Relaxed structures from a DFT study of the reaction O-Ru(EtCp)* + N2H4 → O-Ru(NHNH2)* + EtCpH (co-reactant's ligand exchange; following O-H* + Ru(EtCp)(dmpd) → O-Ru(EtCp)* + Hdmpd; the grafted Ru is bonded to one O and one OH of the surface; dmpd = 2,4-dimethylpentadienyl) on α-cristobalite SiO2(101) with 4.9 single silanols per nm²

They can include metastable forms and reference structures, such as a clean host or a free molecule. Learned potentials proposed many of the starting structures, and made any amorphous part.

A slab (C7H28N2O64RuSi32), relaxed in r2SCAN+rVV10 with the first 40 atoms held:
134
Lattice="12.8567 0 0 -2.0524 12.6918 0 0 0 27.5" pbc="T T F"
H 7.08 2.814 6
H 3.353 5.987 6
H -0.375 9.16 6
H 8.755 12.333 6
H 1.73 0.184 6.474
H 10.859 3.357 6.474
H 7.132 6.53 6.474
H 3.405 9.703 6.474
O 5.86 1.102 7.332
O 2.133 4.275 7.332
O 11.262 7.448 7.332
O 7.535 10.621 7.332
Si 6.589 2.542 7.355
Si 2.862 5.715 7.355
Si -0.866 8.888 7.355
Si 8.264 12.061 7.355
Si 2.254 0.295 7.843
O 9.267 0.518 7.773
Si 11.383 3.467 7.843
O 5.539 3.691 7.773
Si 7.656 6.64 7.843
O 1.812 6.864 7.773
Si 3.929 9.813 7.843
O 10.941 10.037 7.773
O 0 2.816 7.898
O 9.129 5.989 7.898
O 5.402 9.162 7.898
O 1.675 12.335 7.898
Si 5.232 0.017 8.345
O 2.383 1.84 8.29
Si 1.505 3.19 8.345
O 11.512 5.013 8.29
Si 10.634 6.363 8.345
O 7.785 8.186 8.29
Si 6.907 9.536 8.345
O 4.058 11.358 8.29
O 7.806 2.577 8.414
O 4.078 5.75 8.414
O 0.351 8.923 8.414
O 9.481 12.096 8.414
Si 9.099 1.719 8.85
O 10.409 2.668 8.865
Si 5.378 4.891 8.851
O 6.681 5.847 8.864
Si 1.65 8.07 8.857
O 2.959 9.013 8.862
Si 10.779 11.24 8.851
O -0.776 12.195 8.866
O 5.303 0.665 9.805
O 1.545 3.784 9.85
O 10.675 6.992 9.83
O 6.905 10.158 9.839
O 8.861 1.158 10.345
O 5.184 4.312 10.345
O 1.44 7.545 10.372
O 10.568 10.681 10.354
Si 4.617 0.382 11.229
O 9.23 5.287 11.208
O 1.808 11.649 11.196
O 0.072 2.138 11.289
Si 0.912 3.525 11.306
Si 10.01 6.706 11.265
O 5.51 8.506 11.327
Si 6.283 9.928 11.312
O 3.582 1.598 11.494
O -0.093 4.747 11.642
O 8.991 7.901 11.627
O 5.281 11.133 11.69
Si 9.376 1.325 11.867
Si 5.66 4.505 11.879
Si 1.935 7.764 11.902
Si 11.089 10.834 11.877
O 10.843 0.668 12.004
O 7.143 3.899 12.099
O 3.388 7.093 12.101
O -0.284 10.266 12.064
O 9.535 2.887 12.28
Si 8.686 4.261 12.346
O 5.757 6.064 12.278
O 5.774 0.459 12.351
Si 12.354 1.079 12.371
O 11.165 6.685 12.401
Si 4.929 7.447 12.414
O 2.052 9.301 12.362
O 7.486 9.923 12.399
Si 1.246 10.722 12.433
O -1.709 12.392 12.353
O 2.045 3.476 12.461
Si 3.409 2.633 12.726
O 4.627 3.694 12.819
Si -0.325 5.894 12.75
Si 8.787 9.039 12.763
O 10.073 10.021 12.845
Si 5.014 12.288 12.804
O 8.363 0.568 12.865
O 0.89 6.945 12.85
O 8.889 4.976 13.807
O 1.42 11.568 13.771
O 12.516 1.659 13.886
O 5.034 8.044 13.917
H 3.538 0.804 13.959
H -0.418 2.61 14.026
O 3.295 1.749 14.088
H 9.779 4.899 14.168
O -0.549 5.088 14.161
H 8.621 7.365 14.224
H 5.891 8.349 14.229
O 8.515 8.323 14.201
H -0.983 12.158 14.234
O 4.741 11.675 14.276
H 3.806 11.506 14.466
H 1.855 8.194 14.818
H -0.346 5.544 14.983
H -0.836 7.899 15.07
N -0.9 11.822 15.193
H 2.193 0.884 15.384
H -1.828 11.759 15.6
C 1.685 8.801 15.692
Ru 0.904 10.775 15.702
N 2.008 0.034 15.923
H 3.653 9.846 15.991
C -0.778 8.081 16.148
C 2.636 9.683 16.312
H 11.193 8.67 16.401
C 0.46 8.863 16.438
H 11.177 6.161 16.681
H 1.603 0.262 16.821
H 0.106 6.18 16.753
C -0.804 6.765 16.932
C 1.996 10.276 17.444
C 0.663 9.757 17.55
H -0.831 6.954 18.006
H 2.444 11.007 18.102
H -0.057 9.98 18.326

A slab (C7H28N2O64RuSi32), relaxed in r2SCAN+rVV10 with the first 40 atoms held:
134
Lattice="12.8567 0 0 -2.0524 12.6918 0 0 0 27.5" pbc="T T F"
H 7.08 2.814 6
H 3.353 5.987 6
H -0.375 9.16 6
H 8.755 12.333 6
H 1.73 0.184 6.474
H 10.859 3.357 6.474
H 7.132 6.53 6.474
H 3.405 9.703 6.474
O 5.86 1.102 7.332
O 2.133 4.275 7.332
O 11.262 7.448 7.332
O 7.535 10.621 7.332
Si 6.589 2.542 7.355
Si 2.862 5.715 7.355
Si -0.866 8.888 7.355
Si 8.264 12.061 7.355
Si 2.254 0.295 7.843
O 9.267 0.518 7.773
Si 11.383 3.467 7.843
O 5.539 3.691 7.773
Si 7.656 6.64 7.843
O 1.812 6.864 7.773
Si 3.929 9.813 7.843
O 10.941 10.037 7.773
O 0 2.816 7.898
O 9.129 5.989 7.898
O 5.402 9.162 7.898
O 1.675 12.335 7.898
Si 5.232 0.017 8.345
O 2.383 1.84 8.29
Si 1.505 3.19 8.345
O 11.512 5.013 8.29
Si 10.634 6.363 8.345
O 7.785 8.186 8.29
Si 6.907 9.536 8.345
O 4.058 11.358 8.29
O 7.806 2.577 8.414
O 4.078 5.75 8.414
O 0.351 8.923 8.414
O 9.481 12.096 8.414
Si 9.106 1.721 8.85
Si 1.651 8.067 8.85
O 10.408 2.676 8.865
Si 5.377 4.893 8.854
O 6.682 5.845 8.865
O 2.956 9.017 8.862
Si 10.779 11.237 8.854
O -0.777 12.195 8.863
O 5.234 0.624 9.844
O 1.499 3.842 9.82
O 10.673 6.996 9.827
O 6.952 10.176 9.821
O 1.462 7.48 10.34
O 10.564 10.668 10.349
O 8.915 1.158 10.353
O 5.188 4.331 10.361
O 9.26 5.276 11.217
O 5.524 8.473 11.212
Si 4.606 0.362 11.316
O 0.141 2.103 11.25
Si 0.881 3.544 11.271
Si 10.015 6.71 11.263
Si 6.291 9.899 11.259
O 1.763 11.653 11.312
O 8.966 7.881 11.619
O 5.264 11.092 11.602
O 3.618 1.597 11.674
O -0.195 4.687 11.677
Si 9.427 1.326 11.878
Si 5.692 4.52 11.889
Si 1.966 7.701 11.864
Si 11.102 10.803 11.874
O -0.298 10.16 12.03
O 10.902 0.708 12.072
O 7.167 3.896 12.094
O 3.436 7.062 12.079
O 9.548 2.883 12.312
O 5.817 6.08 12.296
O 2.074 9.236 12.29
O -1.656 12.359 12.319
O 5.812 0.395 12.404
Si 12.45 1.055 12.366
O 2.071 3.607 12.355
Si 8.708 4.262 12.357
O 11.173 6.72 12.396
Si 4.97 7.456 12.352
O 7.454 9.907 12.383
Si 1.215 10.62 12.473
Si 8.762 9.031 12.744
Si 5.077 12.221 12.748
O 8.395 0.533 12.832
Si 3.384 2.757 12.773
Si -0.343 5.885 12.752
O 0.933 6.861 12.798
O 10.05 9.998 12.816
O 4.668 3.732 12.863
O -0.118 1.697 13.845
O 8.896 4.981 13.817
O 5.143 8.181 13.807
O 1.368 11.277 13.89
H 12.411 2.586 14.019
H 9.78 4.91 14.196
O -0.569 5.17 14.21
H 6.044 8.199 14.156
O 8.431 8.325 14.177
H 4.776 10.531 14.159
O 4.918 11.487 14.197
H 2.142 1.903 14.346
O 3.077 2.14 14.255
H 8.698 7.403 14.271
H -1.327 9.223 14.712
H 0.999 7.812 14.901
H -0.317 5.69 14.98
H 3.281 11.918 15.241
H 3.583 0.494 15.275
H 9.706 10.729 15.321
H -1.933 12.005 15.306
C -0.662 9.197 15.564
C 0.568 8.443 15.661
Ru 0.98 10.513 15.826
C 10.2 11.482 15.935
N 2.718 11.745 16.075
N 1.546 12.587 16.103
H 9.443 12.2 16.254
C -0.829 9.941 16.776
H 3.568 0.455 16.946
C 1.147 8.735 16.94
H 3.278 11.854 16.911
C 10.89 10.845 17.133
H 2.087 8.344 17.303
C 0.283 9.635 17.64
H 10.157 10.268 17.713
H -1.592 11.62 17.809
H 0.425 10.014 18.642

A slab (C7H28N2O64RuSi32), relaxed in r2SCAN+rVV10 with the first 40 atoms held:
134
Lattice="12.8567 0 0 -2.0524 12.6918 0 0 0 27.5" pbc="T T F"
H 7.08 2.814 6
H 3.353 5.987 6
H -0.375 9.16 6
H 8.755 12.333 6
H 1.73 0.184 6.474
H 10.859 3.357 6.474
H 7.132 6.53 6.474
H 3.405 9.703 6.474
O 5.86 1.102 7.332
O 2.133 4.275 7.332
O 11.262 7.448 7.332
O 7.535 10.621 7.332
Si 6.589 2.542 7.355
Si 2.862 5.715 7.355
Si -0.866 8.888 7.355
Si 8.264 12.061 7.355
Si 2.254 0.295 7.843
O 9.267 0.518 7.773
Si 11.383 3.467 7.843
O 5.539 3.691 7.773
Si 7.656 6.64 7.843
O 1.812 6.864 7.773
Si 3.929 9.813 7.843
O 10.941 10.037 7.773
O 0 2.816 7.898
O 9.129 5.989 7.898
O 5.402 9.162 7.898
O 1.675 12.335 7.898
Si 5.232 0.017 8.345
O 2.383 1.84 8.29
Si 1.505 3.19 8.345
O 11.512 5.013 8.29
Si 10.634 6.363 8.345
O 7.785 8.186 8.29
Si 6.907 9.536 8.345
O 4.058 11.358 8.29
O 7.806 2.577 8.414
O 4.078 5.75 8.414
O 0.351 8.923 8.414
O 9.481 12.096 8.414
Si 1.651 8.067 8.849
Si 9.106 1.721 8.85
O 10.409 2.676 8.865
Si 5.377 4.892 8.854
O 6.683 5.845 8.865
O 2.956 9.017 8.862
Si 10.778 11.237 8.854
O -0.778 12.194 8.864
O 5.241 0.635 9.839
O 1.495 3.839 9.822
O 10.682 6.998 9.825
O 6.95 10.176 9.822
O 1.464 7.47 10.336
O 10.555 10.667 10.349
O 8.918 1.162 10.355
O 5.186 4.333 10.362
O 9.265 5.282 11.214
O 5.529 8.474 11.221
Si 4.607 0.37 11.307
O 0.139 2.113 11.27
Si 0.883 3.552 11.28
Si 10.021 6.714 11.259
Si 6.296 9.9 11.263
O 1.759 11.664 11.284
O 8.975 7.891 11.604
O 5.269 11.092 11.612
O 3.619 1.603 11.668
O -0.184 4.701 11.691
Si 9.426 1.331 11.882
Si 5.693 4.52 11.889
Si 1.969 7.706 11.857
Si 11.102 10.803 11.87
O -0.296 10.16 12.01
O 10.901 0.712 12.081
O 7.17 3.9 12.088
O 3.437 7.063 12.082
O 9.55 2.89 12.316
O 5.817 6.079 12.299
O 2.087 9.248 12.253
O -1.656 12.358 12.314
O 5.809 0.394 12.398
Si 12.45 1.054 12.375
O 2.079 3.614 12.358
Si 8.71 4.269 12.355
O 11.174 6.728 12.397
Si 4.971 7.456 12.358
O 7.464 9.912 12.383
Si 1.22 10.624 12.44
Si 8.77 9.029 12.74
O 8.391 0.542 12.835
Si 3.388 2.756 12.775
Si -0.337 5.903 12.761
O 0.93 6.89 12.803
O 10.059 9.998 12.827
Si 5.075 12.226 12.752
O 4.675 3.728 12.866
O 8.892 4.997 13.812
O 5.138 8.176 13.816
O -0.116 1.676 13.863
O 1.381 11.275 13.858
H 12.404 2.56 14.048
H 9.774 4.929 14.196
O -0.56 5.205 14.228
H 8.67 7.363 14.22
H 6.04 8.199 14.164
O 8.435 8.297 14.16
H 4.751 10.549 14.17
O 4.912 11.501 14.205
H 2.136 1.912 14.341
O 3.076 2.13 14.252
H -0.89 8.807 14.33
H -0.297 5.739 14.985
H 1.461 7.662 15.109
H 3.226 11.924 15.238
H 3.493 0.433 15.289
C -0.422 8.9 15.301
H 10.312 10.654 15.388
C 0.831 8.307 15.701
Ru 0.975 10.427 15.752
N 2.669 11.712 16.067
N 1.464 12.506 16.1
C -0.925 9.705 16.372
C 10.633 10.441 16.41
H 9.372 8.692 16.652
H 10.778 11.407 16.903
H 3.221 11.827 16.908
H 3.451 0.346 16.959
C 1.098 8.766 17.04
C 9.55 9.648 17.145
H 8.606 10.197 17.159
C 0.019 9.6 17.462
H 1.974 8.516 17.622
H 9.846 9.45 18.178
H -0.082 10.073 18.429

A slab (C7H28N2O64RuSi32), relaxed in r2SCAN+rVV10 with the first 40 atoms held:
134
Lattice="12.8567 0 0 -2.0524 12.6918 0 0 0 27.5" pbc="T T F"
H 7.08 2.814 6
H 3.353 5.987 6
H -0.375 9.16 6
H 8.755 12.333 6
H 1.73 0.184 6.474
H 10.859 3.357 6.474
H 7.132 6.53 6.474
H 3.405 9.703 6.474
O 5.86 1.102 7.332
O 2.133 4.275 7.332
O 11.262 7.448 7.332
O 7.535 10.621 7.332
Si 6.589 2.542 7.355
Si 2.862 5.715 7.355
Si -0.866 8.888 7.355
Si 8.264 12.061 7.355
Si 2.254 0.294 7.843
O 9.266 0.518 7.774
Si 11.383 3.467 7.843
O 5.539 3.691 7.774
Si 7.656 6.64 7.843
O 1.812 6.864 7.774
Si 3.929 9.813 7.843
O 10.942 10.037 7.774
O 0 2.816 7.898
O 9.129 5.989 7.898
O 5.402 9.162 7.898
O 1.675 12.335 7.898
Si 5.232 0.017 8.345
O 2.383 1.84 8.29
Si 1.505 3.19 8.345
O 11.512 5.013 8.29
Si 10.634 6.363 8.345
O 7.785 8.186 8.29
Si 6.907 9.536 8.345
O 4.058 11.358 8.29
O 7.806 2.577 8.414
O 4.078 5.75 8.414
O 0.351 8.923 8.414
O 9.48 12.096 8.414
Si 9.108 1.72 8.853
O 10.408 2.678 8.865
Si 5.377 4.893 8.856
O 6.681 5.846 8.864
Si 1.649 8.065 8.851
O 2.954 9.017 8.864
Si 10.778 11.238 8.852
O -0.776 12.193 8.864
O 5.222 0.643 9.841
O 1.522 3.85 9.81
O 10.664 7.003 9.824
O 6.947 10.17 9.825
O 1.448 7.476 10.341
O 10.561 10.664 10.345
O 8.939 1.153 10.358
O 5.191 4.336 10.365
O 0.119 2.135 11.218
Si 0.859 3.577 11.247
O 9.208 5.325 11.223
O 5.479 8.495 11.22
Si 4.584 0.388 11.307
Si 9.989 6.744 11.258
Si 6.271 9.907 11.258
O 1.737 11.675 11.281
O -0.196 4.755 11.587
O 8.958 7.938 11.595
O 5.254 11.114 11.588
O 3.601 1.606 11.718
Si 9.418 1.362 11.892
Si 5.661 4.541 11.903
Si 1.921 7.69 11.874
Si 11.072 10.843 11.872
O 7.135 3.931 12.149
O 3.397 7.072 12.109
O -0.329 10.196 12.07
O 10.893 0.77 12.154
O 9.512 2.926 12.285
O 5.781 6.105 12.297
O 2.036 9.24 12.27
O -1.666 12.404 12.273
O 5.785 0.382 12.408
Si 12.453 1.114 12.374
O 2.029 3.642 12.351
Si 8.683 4.305 12.374
O 11.14 6.76 12.396
Si 4.931 7.475 12.362
O 7.42 9.918 12.397
Si 1.201 10.629 12.424
Si -0.397 5.883 12.732
Si 8.746 9.06 12.744
Si 5.072 12.229 12.745
O 8.366 0.569 12.83
Si 3.325 2.784 12.806
O 0.881 6.871 12.816
O 10.017 10.055 12.825
O 4.621 3.76 12.863
O -0.145 1.825 13.82
O 8.915 5.013 13.83
O 5.109 8.205 13.817
O 1.431 11.298 13.848
H 0.778 1.829 14.123
H 9.825 4.978 14.158
O -0.732 5.167 14.159
H 6.012 8.216 14.161
O 8.44 8.338 14.173
H 4.779 10.54 14.151
O 4.925 11.494 14.196
O 2.888 2.217 14.253
H -0.365 4.287 14.3
H 8.719 7.419 14.264
H 4.643 0.051 14.362
H 3.498 1.627 14.772
H -1.184 9.113 14.839
H 1.128 7.752 15.054
H 10.088 10.938 15.213
N 4.734 0.519 15.266
H 5.669 0.917 15.309
H -1.505 12.164 15.251
C -0.478 9.181 15.655
Ru 1.157 10.535 15.7
C 0.745 8.466 15.766
C 10.575 11.678 15.847
H 9.834 12.431 16.115
H 3.492 11.638 16.245
N 2.593 12.116 16.203
C -0.573 10.073 16.792
C 1.402 8.879 16.985
C -1.678 11.033 17.088
H 2.392 12.498 17.119
H 2.35 8.505 17.345
C 0.569 9.836 17.631
H 10.397 10.497 17.642
H -1.295 11.802 17.767
H 0.769 10.337 18.566

A slab (C7H24O64RuSi32), relaxed in r2SCAN+rVV10 with the first 40 atoms held:
128
Lattice="12.8567 0 0 -2.0524 12.6918 0 0 0 27.5" pbc="T T F"
H 7.08 2.814 6
H 3.353 5.987 6
H -0.375 9.16 6
H 8.755 12.333 6
H 1.73 0.184 6.474
H 10.859 3.357 6.474
H 7.132 6.53 6.474
H 3.405 9.703 6.474
O 5.86 1.102 7.332
O 2.133 4.275 7.332
O 11.262 7.448 7.332
O 7.535 10.621 7.332
Si 6.589 2.542 7.355
Si 2.862 5.715 7.355
Si -0.866 8.888 7.355
Si 8.264 12.061 7.355
Si 2.254 0.295 7.843
O 9.267 0.518 7.773
Si 11.383 3.467 7.843
O 5.539 3.691 7.773
Si 7.656 6.64 7.843
O 1.812 6.864 7.773
Si 3.929 9.813 7.843
O 10.941 10.037 7.773
O 0 2.816 7.898
O 9.129 5.989 7.898
O 5.402 9.162 7.898
O 1.675 12.335 7.898
Si 5.232 0.017 8.345
O 2.383 1.84 8.29
Si 1.505 3.19 8.345
O 11.512 5.013 8.29
Si 10.634 6.363 8.345
O 7.785 8.186 8.29
Si 6.907 9.536 8.345
O 4.058 11.358 8.29
O 7.806 2.577 8.414
O 4.078 5.75 8.414
O 0.351 8.923 8.414
O 9.481 12.096 8.414
Si 9.105 1.72 8.852
O 10.406 2.676 8.864
Si 5.376 4.889 8.853
O 6.679 5.847 8.864
Si 1.652 8.067 8.857
O 2.957 9.018 8.862
Si 10.781 11.238 8.852
O -0.778 12.197 8.862
O 5.276 0.691 9.8
O 1.518 3.821 9.832
O 10.649 7.001 9.826
O 6.897 10.168 9.834
O 5.18 4.298 10.345
O 10.588 10.663 10.349
O 8.922 1.149 10.356
O 1.471 7.513 10.365
O 1.709 11.702 11.11
Si 4.536 0.424 11.203
O 9.152 5.368 11.241
O 0.004 2.215 11.262
Si 0.841 3.603 11.276
Si 9.958 6.774 11.26
O 5.451 8.528 11.298
Si 6.235 9.944 11.285
O 3.519 1.641 11.497
O -0.136 4.849 11.602
O 8.951 7.996 11.582
O 5.219 11.156 11.63
Si 9.374 1.38 11.894
Si 5.619 4.505 11.89
Si 1.909 7.778 11.906
Si 11.072 10.892 11.881
O -0.315 10.304 12.14
O 10.833 0.768 12.191
O 7.102 3.926 12.16
O 5.713 6.075 12.248
O 3.363 7.145 12.213
O -1.697 12.466 12.235
O 5.699 0.477 12.335
O 9.483 2.949 12.258
O 2.032 9.34 12.265
Si 12.386 1.147 12.394
O 1.987 3.578 12.42
Si 8.645 4.323 12.379
O 11.106 6.787 12.401
Si 4.924 7.471 12.418
O 7.408 9.982 12.402
Si 1.235 10.758 12.371
Si 3.31 2.686 12.719
Si -0.4 5.963 12.748
Si 8.737 9.117 12.733
Si 4.959 12.333 12.707
O 8.301 0.603 12.834
O 4.572 3.699 12.826
O 0.835 7.002 12.847
O 10.007 10.109 12.826
O 1.577 11.575 13.691
O 8.882 5.009 13.842
O -0.21 1.798 13.866
O 5.201 8.083 13.901
H 3.271 0.903 14.061
O 3.016 1.845 14.08
H 0.705 1.743 14.177
H 9.791 4.967 14.171
O -0.73 5.237 14.17
H 6.131 8.11 14.167
O 8.404 8.387 14.155
O 4.598 11.669 14.182
H -0.323 4.381 14.338
H 8.76 7.502 14.289
H 5.296 11.158 14.606
H 0.024 8.884 14.71
H -0.583 11.298 15.149
H 2.59 8.01 15.196
Ru 2.731 10.814 15.226
H 10.896 10.21 15.364
C -0.039 9.286 15.727
C -0.982 10.483 15.758
C 2.541 8.856 15.867
C 1.345 9.591 16.204
H -0.448 8.475 16.343
H 4.684 9.098 16.49
C 3.662 9.442 16.552
H -1.122 10.853 16.775
C 1.761 10.666 17.06
C 3.183 10.566 17.279
H 1.121 11.441 17.457
H 3.779 11.244 17.871

A slab (C7H24O64RuSi32), relaxed in r2SCAN+rVV10 with the first 40 atoms held:
128
Lattice="12.8567 0 0 -2.0524 12.6918 0 0 0 27.5" pbc="T T F"
H 7.08 2.814 6
H 3.353 5.987 6
H -0.375 9.16 6
H 8.755 12.333 6
H 1.73 0.184 6.474
H 10.859 3.357 6.474
H 7.132 6.53 6.474
H 3.405 9.703 6.474
O 5.86 1.102 7.332
O 2.133 4.275 7.332
O 11.262 7.448 7.332
O 7.535 10.621 7.332
Si 6.589 2.542 7.355
Si 2.862 5.715 7.355
Si -0.866 8.888 7.355
Si 8.264 12.061 7.355
Si 2.254 0.294 7.843
O 9.266 0.518 7.774
Si 11.383 3.467 7.843
O 5.539 3.691 7.774
Si 7.656 6.64 7.843
O 1.812 6.864 7.774
Si 3.929 9.813 7.843
O 10.942 10.037 7.774
O 0 2.816 7.898
O 9.129 5.989 7.898
O 5.402 9.162 7.898
O 1.675 12.335 7.898
Si 5.232 0.017 8.345
O 2.383 1.84 8.29
Si 1.505 3.19 8.345
O 11.512 5.013 8.29
Si 10.634 6.363 8.345
O 7.785 8.186 8.29
Si 6.907 9.536 8.345
O 4.058 11.358 8.29
O 7.806 2.577 8.414
O 4.078 5.75 8.414
O 0.351 8.923 8.414
O 9.48 12.096 8.414
Si 10.775 11.238 8.848
Si 9.107 1.72 8.854
O 10.409 2.676 8.863
Si 5.377 4.892 8.855
O 6.681 5.846 8.864
Si 1.649 8.067 8.855
O 2.955 9.016 8.864
O -0.774 12.189 8.866
O 5.275 0.633 9.834
O 1.534 3.825 9.827
O 10.673 7.005 9.821
O 6.919 10.161 9.834
O 10.525 10.667 10.335
O 8.936 1.161 10.36
O 5.182 4.327 10.358
O 1.438 7.511 10.358
O 0.119 2.117 11.232
O 9.211 5.313 11.196
Si 9.99 6.731 11.249
Si 4.619 0.369 11.282
Si 0.88 3.547 11.27
O 5.477 8.501 11.274
Si 6.267 9.917 11.287
O 1.774 11.652 11.256
O 3.601 1.588 11.595
O -0.155 4.738 11.62
O 8.956 7.92 11.588
O 5.263 11.129 11.64
Si 9.412 1.369 11.895
Si 5.656 4.522 11.896
Si 1.914 7.705 11.894
Si 11.059 10.827 11.853
O -0.33 10.187 11.977
O 10.884 0.757 12.145
O 7.137 3.924 12.123
O 3.382 7.073 12.107
O 9.526 2.934 12.286
O 5.756 6.083 12.299
O 2.029 9.253 12.33
O -1.672 12.382 12.281
O 5.768 0.386 12.419
Si 12.44 1.091 12.377
O 2.04 3.567 12.398
Si 8.681 4.305 12.356
O 11.142 6.736 12.387
Si 4.918 7.461 12.39
O 7.442 9.91 12.402
Si 1.176 10.636 12.381
Si 3.364 2.7 12.746
Si -0.39 5.878 12.744
Si 8.757 9.039 12.743
O 8.359 0.6 12.84
O 4.622 3.712 12.842
O 0.87 6.888 12.833
O 10.038 10.024 12.822
Si 5.066 12.258 12.794
O -0.168 1.785 13.834
O 8.893 5.045 13.8
O 1.267 11.355 13.819
O 5.048 8.135 13.867
H 0.748 1.761 14.146
H 3.362 1.044 14.231
O 3.026 1.946 14.153
H 9.788 4.993 14.161
O -0.722 5.179 14.18
H 8.65 7.351 14.203
H 5.94 8.266 14.209
O 8.497 8.304 14.174
H -0.386 4.287 14.319
H 4.488 10.752 14.327
O 4.963 11.586 14.261
H 11.251 9.041 14.982
H 10.6 11.879 15.095
H 0.764 7.737 15.159
Ru 0.722 10.538 15.504
H 9.452 10.603 15.508
C -0.849 9.193 15.739
C 0.408 8.505 15.829
C 9.981 11.474 15.898
H 9.238 12.226 16.162
C -0.911 10.157 16.809
C 1.118 9.045 16.954
C 10.832 11.107 17.107
H 2.116 8.768 17.261
C 0.302 10.042 17.555
H -1.598 12.006 17.562
H 10.198 10.649 17.877
H 0.581 10.671 18.386

A slab (H18N2O64RuSi32), relaxed in r2SCAN+rVV10 with the first 40 atoms held:
117
Lattice="12.8567 0 0 -2.0524 12.6918 0 0 0 27.5" pbc="T T F"
H 7.08 2.814 6
H 3.353 5.987 6
H -0.375 9.16 6
H 8.755 12.333 6
H 1.73 0.184 6.474
H 10.859 3.357 6.474
H 7.132 6.53 6.474
H 3.405 9.703 6.474
O 5.86 1.102 7.332
O 2.133 4.275 7.332
O 11.262 7.448 7.332
O 7.535 10.621 7.332
Si 6.589 2.542 7.355
Si 2.862 5.715 7.355
Si -0.866 8.888 7.355
Si 8.264 12.061 7.355
Si 2.254 0.295 7.843
O 9.267 0.518 7.773
Si 11.383 3.467 7.843
O 5.539 3.691 7.773
Si 7.656 6.64 7.843
O 1.812 6.864 7.773
Si 3.929 9.813 7.843
O 10.941 10.037 7.773
O 0 2.816 7.898
O 9.129 5.989 7.898
O 5.402 9.162 7.898
O 1.675 12.335 7.898
Si 5.232 0.017 8.345
O 2.383 1.84 8.29
Si 1.505 3.19 8.345
O 11.512 5.013 8.29
Si 10.634 6.363 8.345
O 7.785 8.186 8.29
Si 6.907 9.536 8.345
O 4.058 11.358 8.29
O 7.806 2.577 8.414
O 4.078 5.75 8.414
O 0.351 8.923 8.414
O 9.481 12.096 8.414
Si 1.646 8.062 8.844
Si 9.107 1.721 8.853
O 10.408 2.677 8.863
Si 5.378 4.895 8.857
O 6.681 5.85 8.862
O 2.954 9.012 8.862
Si 10.782 11.237 8.856
O -0.777 12.197 8.861
O 5.236 0.645 9.829
O 1.525 3.84 9.823
O 10.65 7.021 9.818
O 6.936 10.152 9.829
O 1.422 7.434 10.311
O 8.932 1.165 10.362
O 5.203 4.366 10.377
O 10.605 10.664 10.356
Si 4.557 0.503 11.283
O 0.052 2.246 11.283
Si 0.854 3.653 11.273
O 9.167 5.42 11.259
Si 9.97 6.828 11.262
Si 6.263 10.014 11.28
O 5.433 8.628 11.381
O 1.626 11.855 11.377
O 5.281 11.278 11.488
O 3.623 1.791 11.558
O -0.132 4.895 11.59
O 8.969 8.052 11.585
Si 1.934 7.754 11.812
Si 9.404 1.417 11.893
Si 5.661 4.617 11.913
O 2.13 9.358 11.936
Si -1.761 10.895 11.889
O 3.373 7.041 12.034
O 10.867 0.807 12.173
O 9.506 2.99 12.238
O 7.124 3.999 12.189
O -0.306 10.266 12.153
O -1.661 12.476 12.22
O 5.78 6.189 12.282
O 5.75 0.526 12.387
Si 12.424 1.16 12.394
O 2.005 3.689 12.413
Si 8.677 4.366 12.393
O 11.129 6.842 12.394
Si 4.865 7.515 12.404
O 7.428 10.052 12.397
Si 1.247 10.672 12.444
Si 3.347 2.85 12.748
Si -0.376 6.023 12.729
Si 8.74 9.166 12.746
Si 5.026 12.348 12.668
O 8.332 0.659 12.848
O 0.861 7.07 12.823
O 10.019 10.148 12.845
O 4.593 3.873 12.878
O -0.186 1.801 13.872
O 8.928 5.029 13.862
O 1.676 10.955 13.942
O 4.93 8.066 13.969
O 4.799 11.391 13.981
O 3.005 2.082 14.144
Ru 3.287 9.593 14.061
H 0.721 1.748 14.201
H 9.839 5.004 14.185
O -0.668 5.307 14.166
O 8.38 8.431 14.152
H -0.282 4.437 14.315
H 8.724 7.543 14.294
H 5.802 8.327 14.301
H 3.484 1.276 14.364
H 4.477 11.758 14.809
N 2.251 8.427 15.317
H 2.356 7.416 15.39
H 1.29 8.711 15.488
N 3.171 9.229 16.05
H 3.924 8.587 16.319
